Relaxed structures from a DFT study of an adatom of O on free-standing monolayer MoS2 (2H) under 4% biaxial tension

They can include metastable forms and reference structures, such as a clean host or a free molecule. Learned potentials proposed many of the starting structures, and made any amorphous part.

A slab (Mo36OS72, charge +2), relaxed in r2SCAN+rVV10:
109
Lattice="19.7951 0 0 -9.8976 17.1431 0 0 0 19" pbc="T T F"
S 3.32 1.893 7.774
S 6.599 1.893 7.758
S 9.876 1.891 7.763
S 13.163 1.88 7.809
S 1.673 4.772 7.778
S 4.968 4.764 7.756
S 8.26 4.763 7.763
S 11.559 4.761 7.797
S -3.301 7.581 7.829
S 0.003 7.637 7.774
S 3.314 7.629 7.756
S 6.615 7.625 7.762
S 9.911 7.62 7.782
S 13.206 7.606 7.809
S -4.957 10.459 7.799
S -1.666 10.463 7.781
S 1.643 10.477 7.758
S 4.959 10.481 7.763
S 8.259 10.482 7.782
S 11.548 10.473 7.798
S -6.614 13.33 7.799
S -3.319 13.318 7.781
S -0.022 13.319 7.765
S 3.28 13.317 7.763
S 6.607 13.339 7.797
S 9.894 13.343 7.81
S -8.279 16.203 7.829
S -4.965 16.178 7.781
S -1.67 16.173 7.765
S 1.624 16.172 7.778
S 4.913 16.168 7.81
S 0.007 1.931 7.863
S -1.62 4.749 7.863
S 14.854 4.73 7.854
S 8.228 16.207 7.854
S 16.537 1.925 8.098
Mo 3.307 -0.001 9.308
Mo 11.497 2.841 9.3
Mo 1.717 2.869 9.309
Mo 4.969 2.858 9.275
Mo 8.237 2.852 9.275
Mo 3.33 5.728 9.274
Mo 6.611 5.717 9.272
Mo 9.896 5.713 9.293
Mo 13.199 5.71 9.335
Mo 0.047 5.761 9.309
Mo -1.643 8.573 9.308
Mo 1.664 8.583 9.275
Mo 4.96 8.575 9.272
Mo 8.255 8.572 9.289
Mo 11.549 8.567 9.311
Mo 14.845 8.563 9.326
Mo -3.307 11.42 9.302
Mo -0.009 11.42 9.283
Mo 3.292 11.417 9.275
Mo 6.599 11.423 9.293
Mo 9.898 11.427 9.312
Mo 13.195 11.424 9.313
Mo 4.913 14.245 9.3
Mo -4.957 14.279 9.302
Mo -1.666 14.273 9.286
Mo 1.624 14.262 9.283
Mo 8.249 14.284 9.335
Mo 11.542 14.283 9.326
Mo -3.308 17.134 9.283
Mo -0.031 17.127 9.283
Mo 3.251 17.112 9.314
Mo 0 0.019 9.379
Mo 14.716 2.836 9.394
Mo -3.28 5.7 9.378
Mo 6.518 17.035 9.394
Mo -1.502 2.938 9.478
S 3.358 1.911 10.814
S 6.601 1.901 10.794
S 9.849 1.888 10.803
S 1.712 4.795 10.81
S 4.972 4.769 10.788
S 8.242 4.757 10.794
S 11.52 4.754 10.819
S -3.289 7.634 10.847
S 3.32 7.63 10.788
S 6.602 7.618 10.792
S 9.89 7.614 10.812
S 13.189 7.619 10.839
S 0.038 7.662 10.814
S -4.949 10.476 10.828
S -1.648 10.478 10.813
S 1.651 10.475 10.794
S 4.945 10.468 10.795
S 8.243 10.467 10.812
S 11.544 10.471 10.825
S -6.596 13.328 10.829
S -3.304 13.327 10.812
S -0.018 13.317 10.801
S 3.264 13.294 10.803
S 6.581 13.308 10.82
S 9.897 13.321 10.84
S -8.227 16.186 10.847
S -4.943 16.186 10.813
S -1.67 16.177 10.801
S 1.598 16.157 10.808
S 0.174 1.931 10.882
S 13.051 1.872 10.858
S 14.83 4.752 10.878
S -1.537 4.894 10.882
S 4.85 16.075 10.858
S 8.235 16.176 10.878
S 15.978 1.602 11.12
O 17.334 2.385 11.244

A slab (Mo36OS72, charge +2), relaxed in r2SCAN+rVV10:
109
Lattice="19.7951 0 0 -9.8976 17.1431 0 0 0 19" pbc="T T F"
S 0.008 1.934 7.305
S 3.303 1.907 7.327
S 6.6 1.904 7.331
S 9.896 1.904 7.331
S 13.193 1.907 7.327
S 16.488 1.934 7.305
S -1.65 4.77 7.33
S 1.652 4.771 7.329
S 4.949 4.763 7.332
S 8.248 4.762 7.332
S 11.547 4.763 7.332
S 14.844 4.771 7.329
S -3.299 7.621 7.336
S 0 7.621 7.335
S 3.298 7.619 7.334
S 6.598 7.617 7.331
S 9.899 7.617 7.332
S 13.198 7.619 7.334
S -4.947 10.474 7.335
S -1.65 10.476 7.337
S 1.647 10.474 7.334
S 4.943 10.469 7.328
S 8.248 10.471 7.327
S 11.554 10.469 7.328
S -6.591 13.329 7.33
S -3.297 13.331 7.335
S -0.002 13.331 7.334
S 3.293 13.329 7.329
S 6.578 13.312 7.304
S 9.919 13.312 7.305
S -8.218 16.182 7.304
S -4.94 16.188 7.328
S -1.65 16.189 7.333
S 1.641 16.188 7.327
S 4.92 16.183 7.304
S 8.249 16.191 7.341
Mo 0.045 0.026 8.801
Mo 6.599 0 8.846
Mo 9.897 0 8.846
Mo 16.452 0.026 8.801
Mo -1.649 2.857 8.835
Mo 1.65 2.864 8.837
Mo 4.951 2.858 8.844
Mo 8.248 2.857 8.846
Mo 11.545 2.858 8.844
Mo 14.846 2.864 8.837
Mo -3.301 5.716 8.847
Mo 0.001 5.716 8.847
Mo 3.3 5.715 8.847
Mo 6.598 5.714 8.846
Mo 9.898 5.714 8.846
Mo 13.196 5.715 8.847
Mo 1.649 8.571 8.85
Mo 4.948 8.57 8.846
Mo 8.248 8.569 8.844
Mo 11.548 8.57 8.847
Mo -6.598 11.426 8.847
Mo 3.298 11.426 8.845
Mo 6.592 11.425 8.837
Mo 9.904 11.425 8.837
Mo 8.249 14.235 8.802
Mo -8.248 14.286 8.834
Mo -4.946 14.286 8.846
Mo -1.65 14.285 8.849
Mo 1.648 14.286 8.845
Mo 4.949 14.286 8.833
Mo -6.592 17.139 8.837
Mo 3.293 17.139 8.836
Mo -4.948 8.571 8.851
Mo -1.65 8.571 8.851
Mo -3.299 11.428 8.851
Mo 0 11.428 8.85
S 8.25 16.192 10.229
S 0.004 1.898 10.346
S 16.493 1.898 10.346
S 6.606 13.334 10.346
S 9.891 13.333 10.346
S -8.252 16.196 10.346
S 4.953 16.196 10.345
S 3.299 1.904 10.352
S 6.598 1.905 10.36
S 9.898 1.905 10.359
S 13.198 1.904 10.352
S -1.65 4.755 10.356
S 1.65 4.761 10.36
S 4.949 4.761 10.36
S 8.248 4.761 10.36
S 11.547 4.76 10.36
S 14.846 4.761 10.36
S -3.299 7.617 10.364
S 0 7.617 10.364
S 3.3 7.618 10.362
S 6.599 7.619 10.36
S 9.896 7.619 10.36
S 13.196 7.618 10.363
S -4.95 10.477 10.364
S -1.649 10.476 10.365
S 1.651 10.477 10.363
S 4.949 10.476 10.359
S 8.248 10.477 10.352
S 11.547 10.476 10.36
S -6.604 13.336 10.356
S -3.3 13.334 10.363
S 0.002 13.334 10.363
S 3.305 13.337 10.354
S -4.949 16.191 10.359
S -1.649 16.191 10.361
S 1.65 16.19 10.358
O 8.251 16.194 11.696

A slab (Mo36OS72, charge +1, net moment 1 μB), relaxed in r2SCAN+rVV10:
109
Lattice="19.7951 0 0 -9.8976 17.1431 0 0 0 19" pbc="T T F"
S 3.326 1.92 7.775
S 6.621 1.912 7.753
S 9.913 1.911 7.76
S 13.213 1.91 7.794
S -1.648 4.728 7.826
S 1.656 4.785 7.772
S 4.967 4.777 7.753
S 8.269 4.773 7.759
S 11.565 4.769 7.779
S 14.859 4.754 7.807
S -3.304 7.607 7.796
S -0.012 7.611 7.778
S 3.296 7.625 7.755
S 6.612 7.628 7.76
S 9.913 7.63 7.779
S 13.202 7.621 7.795
S -4.961 10.477 7.796
S -1.665 10.466 7.778
S 1.632 10.467 7.762
S 4.933 10.465 7.76
S 8.261 10.486 7.794
S 11.547 10.49 7.807
S -3.312 13.326 7.778
S -0.016 13.321 7.762
S 3.278 13.321 7.775
S 6.567 13.316 7.805
S -6.626 13.351 7.827
S -4.925 16.183 7.772
S -1.645 16.184 7.755
S 1.633 16.182 7.76
S 4.919 16.171 7.805
S 0.033 1.895 7.86
S 16.507 1.879 7.851
S 9.881 13.355 7.852
S -8.239 16.223 7.86
S 8.294 16.216 8.088
Mo 3.369 0.016 9.308
Mo 6.623 0.005 9.274
Mo 9.891 -0.001 9.274
Mo 1.699 2.909 9.308
Mo 4.983 2.876 9.273
Mo 8.264 2.865 9.272
Mo 11.549 2.861 9.292
Mo 14.852 2.859 9.334
Mo -3.297 5.712 9.325
Mo 0.01 5.722 9.307
Mo 3.317 5.731 9.274
Mo 6.614 5.723 9.272
Mo 9.909 5.72 9.288
Mo 13.203 5.715 9.311
Mo -4.947 8.572 9.312
Mo -1.653 8.568 9.301
Mo 1.644 8.568 9.282
Mo 4.945 8.565 9.274
Mo 8.253 8.57 9.292
Mo 11.551 8.575 9.311
Mo -6.599 11.431 9.325
Mo -3.304 11.426 9.301
Mo -0.012 11.421 9.285
Mo 3.277 11.41 9.282
Mo 6.566 11.393 9.298
Mo 9.902 11.431 9.334
Mo -4.937 14.289 9.307
Mo -1.654 14.282 9.282
Mo 1.623 14.275 9.282
Mo 4.905 14.26 9.312
Mo 3.253 17.132 9.298
Mo -1.627 2.848 9.377
Mo 8.171 14.183 9.392
Mo -8.244 14.309 9.378
Mo 6.472 17.128 9.392
Mo 0.151 0.086 9.479
S 3.365 1.942 10.81
S 6.625 1.916 10.789
S 9.896 1.905 10.795
S 13.174 1.902 10.82
S -1.636 4.782 10.848
S 1.691 4.81 10.814
S 4.973 4.778 10.789
S 8.256 4.766 10.793
S 11.544 4.762 10.813
S 14.842 4.768 10.841
S -3.296 7.624 10.829
S 0.006 7.626 10.814
S 3.304 7.623 10.794
S 6.599 7.616 10.795
S 9.897 7.616 10.813
S 13.198 7.619 10.827
S 4.917 10.443 10.803
S -4.942 10.476 10.829
S -1.651 10.475 10.812
S 1.635 10.466 10.801
S 8.235 10.457 10.82
S 11.551 10.469 10.841
S -6.574 13.333 10.848
S -3.289 13.334 10.814
S -0.016 13.325 10.801
S 3.252 13.305 10.809
S -4.886 16.201 10.814
S -1.643 16.192 10.794
S 1.606 16.179 10.803
S 16.483 1.9 10.879
S 0.115 2.042 10.882
S 6.504 13.224 10.858
S 9.888 13.323 10.879
S -8.071 16.22 10.882
S 4.807 16.163 10.858
S 7.731 15.892 11.116
O 9.088 16.673 11.247

A slab (Mo36OS72, charge +1, net moment 1 μB), relaxed in r2SCAN+rVV10:
109
Lattice="19.7951 0 0 -9.8976 17.1431 0 0 0 19" pbc="T T F"
S 0.007 1.932 7.302
S 3.302 1.906 7.322
S 6.599 1.904 7.324
S 9.896 1.904 7.323
S 13.194 1.906 7.321
S 16.49 1.932 7.302
S -1.65 4.768 7.325
S 1.652 4.769 7.322
S 4.949 4.762 7.324
S 8.248 4.761 7.324
S 11.547 4.763 7.324
S 14.844 4.769 7.322
S -3.299 7.62 7.327
S 0 7.62 7.327
S 3.298 7.619 7.326
S 6.598 7.617 7.323
S 9.898 7.617 7.324
S 13.198 7.619 7.326
S -4.947 10.474 7.327
S -1.65 10.475 7.328
S 1.648 10.474 7.326
S 4.943 10.47 7.321
S 8.248 10.472 7.321
S 11.553 10.47 7.322
S -6.593 13.329 7.324
S -3.298 13.331 7.326
S -0.002 13.331 7.325
S 3.294 13.329 7.322
S 6.579 13.314 7.301
S 9.918 13.314 7.302
S -8.221 16.182 7.302
S -4.941 16.188 7.322
S -1.65 16.189 7.325
S 1.642 16.188 7.32
S 4.922 16.182 7.301
S 8.249 16.19 7.337
Mo 0.043 0.024 8.803
Mo 6.6 -0.001 8.84
Mo 9.896 -0.001 8.84
Mo 16.454 0.024 8.803
Mo -1.65 2.857 8.833
Mo 1.649 2.864 8.834
Mo 4.951 2.857 8.839
Mo 8.248 2.856 8.84
Mo 11.545 2.858 8.838
Mo 14.847 2.864 8.834
Mo -3.301 5.716 8.842
Mo 0.001 5.716 8.842
Mo 3.3 5.715 8.841
Mo 6.598 5.714 8.84
Mo 9.898 5.714 8.84
Mo 13.196 5.715 8.841
Mo -4.948 8.571 8.844
Mo -1.65 8.571 8.844
Mo 1.649 8.571 8.843
Mo 4.948 8.57 8.84
Mo 8.248 8.569 8.838
Mo 11.548 8.57 8.841
Mo -6.597 11.426 8.841
Mo -3.299 11.428 8.843
Mo 0 11.428 8.843
Mo 3.298 11.426 8.84
Mo 6.592 11.425 8.832
Mo 9.904 11.425 8.833
Mo 8.248 14.236 8.803
Mo -8.247 14.285 8.832
Mo -4.946 14.285 8.841
Mo -1.65 14.285 8.842
Mo 1.647 14.285 8.839
Mo 4.948 14.285 8.831
Mo -6.592 17.139 8.834
Mo 3.293 17.138 8.832
S 8.249 16.191 10.23
S 0.004 1.9 10.347
S 13.197 1.904 10.349
S 16.492 1.9 10.346
S 8.248 10.476 10.349
S 6.604 13.332 10.345
S 9.892 13.332 10.346
S -8.25 16.195 10.346
S 4.95 16.195 10.345
S 3.299 1.904 10.35
S 6.598 1.905 10.356
S 9.898 1.905 10.355
S -1.65 4.757 10.354
S 1.65 4.762 10.357
S 4.949 4.761 10.356
S 8.248 4.761 10.356
S 11.546 4.76 10.356
S 14.846 4.762 10.357
S -3.299 7.618 10.36
S 0 7.618 10.359
S 3.3 7.619 10.358
S 6.599 7.618 10.356
S 9.897 7.618 10.356
S 13.196 7.618 10.358
S -4.949 10.476 10.359
S -1.649 10.476 10.359
S 1.65 10.476 10.358
S 4.948 10.475 10.355
S 11.547 10.475 10.356
S -6.602 13.335 10.353
S -3.299 13.333 10.359
S 0.001 13.333 10.358
S 3.303 13.335 10.352
S -4.948 16.19 10.356
S -1.649 16.19 10.357
S 1.649 16.19 10.355
O 8.251 16.193 11.699

A slab (Mo36OS72), relaxed in r2SCAN+rVV10:
109
Lattice="19.7951 0 0 -9.8976 17.1431 0 0 0 19" pbc="T T F"
S 0.006 1.931 7.298
S 3.303 1.906 7.316
S 6.6 1.904 7.318
S 9.896 1.904 7.318
S 13.194 1.906 7.316
S 16.49 1.931 7.299
S -1.649 4.768 7.319
S 1.652 4.769 7.317
S 4.95 4.763 7.318
S 8.248 4.762 7.319
S 11.547 4.763 7.318
S 14.845 4.769 7.317
S -3.299 7.621 7.321
S 0 7.621 7.321
S 3.298 7.619 7.32
S 6.598 7.618 7.318
S 9.898 7.618 7.318
S 13.198 7.619 7.321
S -4.947 10.475 7.321
S -1.65 10.476 7.322
S 1.648 10.475 7.32
S 4.943 10.47 7.317
S 8.248 10.472 7.316
S 11.553 10.47 7.317
S -6.592 13.329 7.319
S -3.297 13.331 7.321
S -0.002 13.331 7.32
S 3.294 13.33 7.318
S 6.579 13.315 7.298
S 9.918 13.315 7.299
S -8.222 16.182 7.298
S -4.941 16.188 7.316
S -1.649 16.189 7.32
S 1.642 16.188 7.316
S 4.924 16.182 7.298
S 8.248 16.19 7.331
Mo 0.042 0.023 8.803
Mo 6.6 0 8.837
Mo 9.896 0 8.836
Mo 16.455 0.024 8.804
Mo -1.649 2.858 8.83
Mo 1.649 2.864 8.83
Mo 4.951 2.858 8.835
Mo 8.248 2.857 8.836
Mo 11.546 2.858 8.835
Mo 14.847 2.864 8.83
Mo -3.3 5.716 8.838
Mo 0.002 5.717 8.838
Mo 3.3 5.715 8.837
Mo 6.598 5.714 8.836
Mo 9.898 5.714 8.836
Mo 13.196 5.715 8.837
Mo -4.948 8.571 8.84
Mo -1.649 8.571 8.84
Mo 1.649 8.571 8.839
Mo 4.948 8.57 8.837
Mo 8.248 8.569 8.835
Mo 11.548 8.57 8.837
Mo -6.597 11.426 8.838
Mo -3.299 11.428 8.84
Mo 0 11.428 8.84
Mo 3.298 11.426 8.837
Mo 6.592 11.425 8.83
Mo 9.904 11.425 8.831
Mo 8.248 14.238 8.804
Mo -8.246 14.285 8.83
Mo -4.946 14.285 8.837
Mo -1.649 14.285 8.839
Mo 1.647 14.285 8.837
Mo 4.948 14.285 8.829
Mo -6.592 17.138 8.83
Mo 3.293 17.138 8.83
S 8.249 16.191 10.23
S 0.005 1.902 10.345
S 3.3 1.904 10.348
S 13.197 1.904 10.348
S 16.492 1.902 10.346
S 8.248 10.476 10.349
S 6.602 13.331 10.345
S 9.894 13.331 10.346
S -8.247 16.195 10.345
S 4.949 16.195 10.345
S 6.599 1.905 10.354
S 9.898 1.905 10.354
S -1.649 4.759 10.353
S 1.651 4.763 10.355
S 4.95 4.761 10.354
S 8.248 4.761 10.354
S 11.547 4.761 10.354
S 14.846 4.763 10.355
S -3.299 7.619 10.358
S 0 7.619 10.358
S 3.3 7.618 10.356
S 6.599 7.618 10.354
S 9.897 7.618 10.355
S 13.196 7.618 10.357
S -4.949 10.476 10.358
S -1.649 10.476 10.358
S 1.65 10.476 10.358
S 4.948 10.474 10.354
S 11.548 10.474 10.355
S -6.6 13.334 10.352
S -3.299 13.333 10.358
S 0 13.333 10.357
S 3.301 13.334 10.352
S -4.947 16.19 10.354
S -1.649 16.191 10.356
S 1.648 16.19 10.354
O 8.251 16.192 11.702

A slab (Mo36OS72), relaxed in r2SCAN+rVV10:
109
Lattice="19.7951 0 0 -9.8976 17.1431 0 0 0 19" pbc="T T F"
S 6.62 1.912 7.75
S 4.967 4.776 7.75
S 3.325 1.919 7.772
S 9.913 1.911 7.756
S 13.213 1.91 7.789
S 16.508 1.878 7.847
S -1.647 4.727 7.821
S 1.655 4.783 7.768
S 8.269 4.773 7.755
S 11.565 4.769 7.774
S 14.86 4.754 7.801
S -3.303 7.606 7.789
S -0.012 7.61 7.772
S 3.296 7.625 7.751
S 6.613 7.628 7.756
S 9.913 7.63 7.774
S 13.202 7.621 7.788
S -4.961 10.478 7.79
S -1.665 10.467 7.772
S 1.633 10.467 7.757
S 4.934 10.466 7.755
S 8.262 10.487 7.789
S 11.547 10.491 7.801
S -3.312 13.326 7.772
S -0.016 13.322 7.757
S 3.281 13.322 7.77
S 6.569 13.318 7.799
S -6.627 13.352 7.821
S 9.881 13.356 7.848
S -4.927 16.184 7.768
S -1.645 16.184 7.751
S 1.634 16.182 7.755
S 4.922 16.172 7.799
S 0.031 1.893 7.857
S -8.241 16.222 7.857
S 8.296 16.217 8.077
Mo 3.368 0.015 9.307
Mo 6.623 0.005 9.272
Mo 9.892 -0.001 9.27
Mo 1.698 2.908 9.307
Mo 4.982 2.876 9.272
Mo 8.264 2.864 9.27
Mo 11.55 2.862 9.289
Mo 14.851 2.859 9.33
Mo -3.296 5.712 9.321
Mo 0.009 5.722 9.303
Mo 3.316 5.731 9.272
Mo 6.613 5.724 9.27
Mo 9.909 5.72 9.285
Mo 13.203 5.715 9.306
Mo -4.947 8.572 9.307
Mo -1.653 8.568 9.296
Mo 1.644 8.569 9.278
Mo 4.946 8.566 9.271
Mo 8.254 8.571 9.289
Mo 11.552 8.575 9.306
Mo -6.598 11.431 9.321
Mo -3.303 11.427 9.296
Mo -0.011 11.421 9.28
Mo 3.278 11.411 9.278
Mo 6.567 11.395 9.295
Mo 9.903 11.431 9.331
Mo -4.937 14.289 9.304
Mo -1.654 14.282 9.278
Mo 1.624 14.275 9.278
Mo 4.907 14.261 9.31
Mo 3.255 17.132 9.294
Mo -1.628 2.849 9.375
Mo 8.172 14.184 9.39
Mo -8.244 14.308 9.376
Mo 6.473 17.128 9.39
Mo 0.151 0.086 9.48
S 3.363 1.941 10.81
S 6.625 1.916 10.788
S 9.897 1.905 10.793
S 13.175 1.902 10.818
S -1.637 4.784 10.848
S 1.69 4.81 10.814
S 4.972 4.778 10.788
S 8.256 4.766 10.792
S 11.545 4.762 10.811
S 14.843 4.769 10.839
S -3.296 7.624 10.827
S 0.005 7.627 10.812
S 3.304 7.624 10.793
S 6.599 7.617 10.794
S 9.898 7.616 10.811
S 13.199 7.62 10.824
S 4.918 10.444 10.801
S -4.942 10.475 10.827
S -1.651 10.475 10.809
S 1.635 10.466 10.799
S 8.235 10.457 10.818
S 11.552 10.469 10.839
S -6.572 13.332 10.848
S -3.289 13.333 10.812
S -0.015 13.325 10.799
S 3.253 13.306 10.807
S -4.886 16.2 10.814
S -1.642 16.191 10.792
S 1.607 16.179 10.801
S 16.483 1.902 10.879
S 0.113 2.044 10.883
S 6.505 13.224 10.857
S 9.889 13.323 10.879
S -8.071 16.218 10.883
S 4.809 16.163 10.856
S 7.729 15.891 11.112
O 9.088 16.673 11.25

A slab (Mo36OS72), relaxed in HSE06:
109
Lattice="19.6581 0 0 -9.829 17.0244 0 0 0 19" pbc="T T F"
S 0.006 1.917 7.308
S 3.28 1.894 7.325
S 6.555 1.892 7.327
S 9.828 1.892 7.327
S 13.102 1.894 7.325
S 16.376 1.917 7.308
S -1.638 4.735 7.328
S 1.64 4.737 7.325
S 4.916 4.73 7.327
S 8.191 4.729 7.328
S 11.467 4.73 7.327
S 14.742 4.737 7.325
S -3.276 7.569 7.33
S 0 7.569 7.33
S 3.275 7.567 7.329
S 6.552 7.565 7.327
S 9.83 7.565 7.327
S 13.107 7.567 7.329
S -4.912 10.403 7.33
S -1.638 10.404 7.332
S 1.636 10.403 7.33
S 4.909 10.398 7.325
S 8.191 10.4 7.325
S 11.474 10.398 7.325
S -6.547 13.238 7.327
S -3.274 13.24 7.33
S -0.002 13.24 7.33
S 3.271 13.238 7.328
S 6.534 13.223 7.308
S 9.849 13.223 7.308
S -8.165 16.071 7.308
S -4.906 16.076 7.325
S -1.638 16.077 7.329
S 1.63 16.076 7.326
S 4.89 16.071 7.309
S 8.191 16.079 7.342
Mo 0.04 0.023 8.807
Mo 6.554 0 8.838
Mo 9.828 0 8.838
Mo 16.343 0.023 8.808
Mo -1.638 2.839 8.83
Mo 1.638 2.845 8.831
Mo 4.917 2.838 8.836
Mo 8.191 2.837 8.837
Mo 11.466 2.839 8.836
Mo 14.745 2.845 8.831
Mo -3.277 5.678 8.838
Mo 0.002 5.678 8.838
Mo 3.277 5.676 8.838
Mo 6.553 5.675 8.837
Mo 9.829 5.675 8.837
Mo 13.105 5.676 8.838
Mo -4.913 8.513 8.841
Mo -1.638 8.512 8.841
Mo 1.638 8.513 8.841
Mo 4.914 8.511 8.838
Mo 8.191 8.51 8.836
Mo 11.468 8.511 8.838
Mo -6.551 11.347 8.838
Mo -3.276 11.35 8.841
Mo 0 11.35 8.841
Mo 3.275 11.347 8.838
Mo 6.546 11.346 8.831
Mo 9.836 11.346 8.831
Mo 8.191 14.142 8.808
Mo -8.189 14.187 8.83
Mo -4.911 14.187 8.838
Mo -1.638 14.186 8.841
Mo 1.635 14.187 8.838
Mo 4.914 14.186 8.83
Mo -6.546 17.02 8.831
Mo 3.27 17.02 8.831
S 8.192 16.079 10.229
S 0.006 1.892 10.338
S 3.277 1.892 10.341
S 6.553 1.892 10.347
S 9.829 1.892 10.347
S 13.106 1.892 10.341
S 16.377 1.892 10.338
S -1.638 4.726 10.345
S 1.639 4.731 10.347
S 4.915 4.729 10.347
S 8.191 4.729 10.347
S 11.467 4.729 10.347
S 14.743 4.731 10.347
S 3.277 7.566 10.349
S 6.554 7.566 10.347
S 9.828 7.566 10.347
S 13.105 7.566 10.349
S 4.914 10.402 10.347
S 8.191 10.404 10.341
S 11.468 10.402 10.347
S -6.555 13.242 10.345
S 3.279 13.242 10.345
S 6.556 13.236 10.338
S 9.827 13.236 10.338
S -8.187 16.083 10.338
S -4.912 16.079 10.347
S -1.638 16.079 10.349
S 1.636 16.079 10.347
S 4.912 16.083 10.338
S -3.276 7.566 10.351
S 0 7.566 10.351
S -4.915 10.404 10.351
S -1.638 10.404 10.351
S 1.639 10.404 10.351
S -3.276 13.241 10.351
S 0 13.241 10.351
O 8.193 16.079 11.692

A slab (Mo36OS72, charge -1, net moment 1 μB), relaxed in r2SCAN+rVV10:
109
Lattice="19.7951 0 0 -9.8976 17.1431 0 0 0 19" pbc="T T F"
S 3.326 1.922 7.781
S 6.623 1.912 7.759
S 9.915 1.912 7.765
S 13.213 1.91 7.8
S -1.649 4.728 7.831
S 1.657 4.787 7.775
S 4.968 4.778 7.758
S 8.269 4.774 7.764
S 11.566 4.768 7.784
S 14.861 4.754 7.812
S -3.303 7.606 7.799
S -0.013 7.611 7.781
S 3.294 7.626 7.758
S 6.613 7.628 7.765
S 9.914 7.631 7.784
S 13.201 7.621 7.799
S -4.96 10.477 7.799
S -1.666 10.466 7.78
S 1.631 10.466 7.765
S 4.93 10.464 7.762
S 8.258 10.488 7.8
S 11.547 10.491 7.813
S -3.31 13.324 7.781
S -0.016 13.321 7.765
S 3.277 13.321 7.779
S 6.562 13.313 7.807
S -6.624 13.35 7.831
S -4.923 16.184 7.778
S -1.644 16.184 7.759
S 1.633 16.18 7.763
S 4.92 16.17 7.808
S 0.034 1.901 7.865
S 16.51 1.877 7.858
S 9.882 13.359 7.861
S -8.234 16.222 7.866
S 8.296 16.217 8.101
Mo 3.373 0.02 9.313
Mo 6.626 0.005 9.278
Mo 9.893 -0.001 9.277
Mo 1.701 2.914 9.312
Mo 4.984 2.877 9.278
Mo 8.266 2.865 9.276
Mo 11.551 2.861 9.296
Mo 14.851 2.859 9.339
Mo -3.296 5.713 9.328
Mo 0.01 5.722 9.31
Mo 3.317 5.735 9.278
Mo 6.614 5.724 9.276
Mo 9.909 5.72 9.293
Mo 13.204 5.714 9.315
Mo -4.946 8.571 9.315
Mo -1.653 8.568 9.303
Mo 1.644 8.569 9.284
Mo 4.943 8.565 9.277
Mo 8.254 8.572 9.296
Mo 11.552 8.576 9.314
Mo -6.595 11.432 9.328
Mo -3.302 11.425 9.303
Mo -0.013 11.42 9.287
Mo 3.276 11.409 9.285
Mo 6.559 11.391 9.301
Mo 9.9 11.431 9.339
Mo -4.935 14.287 9.311
Mo -1.653 14.281 9.285
Mo 1.622 14.275 9.285
Mo 4.904 14.258 9.317
Mo 3.252 17.13 9.301
Mo -1.627 2.851 9.383
Mo 8.161 14.17 9.401
Mo -8.235 14.307 9.383
Mo 6.463 17.128 9.401
Mo 0.162 0.095 9.484
S 3.364 1.944 10.813
S 6.627 1.915 10.792
S 9.898 1.905 10.798
S 13.174 1.9 10.823
S 1.692 4.813 10.818
S 4.973 4.78 10.792
S 8.256 4.766 10.797
S 11.546 4.762 10.817
S 14.844 4.77 10.844
S -3.295 7.624 10.832
S 0.005 7.628 10.816
S 3.302 7.625 10.797
S 6.598 7.617 10.798
S 9.898 7.617 10.817
S 13.198 7.619 10.83
S 4.913 10.441 10.806
S -4.94 10.475 10.832
S -1.651 10.474 10.815
S 1.633 10.465 10.803
S 8.231 10.459 10.822
S 11.552 10.469 10.843
S -3.287 13.331 10.816
S -0.016 13.324 10.803
S 3.248 13.304 10.811
S -4.883 16.201 10.816
S -1.641 16.191 10.797
S 1.605 16.177 10.806
S 16.485 1.902 10.886
S 0.116 2.05 10.887
S -1.637 4.786 10.853
S 6.495 13.217 10.864
S -6.568 13.331 10.854
S 9.892 13.326 10.883
S -8.064 16.219 10.886
S 4.804 16.161 10.864
S 7.725 15.886 11.112
O 9.087 16.667 11.242
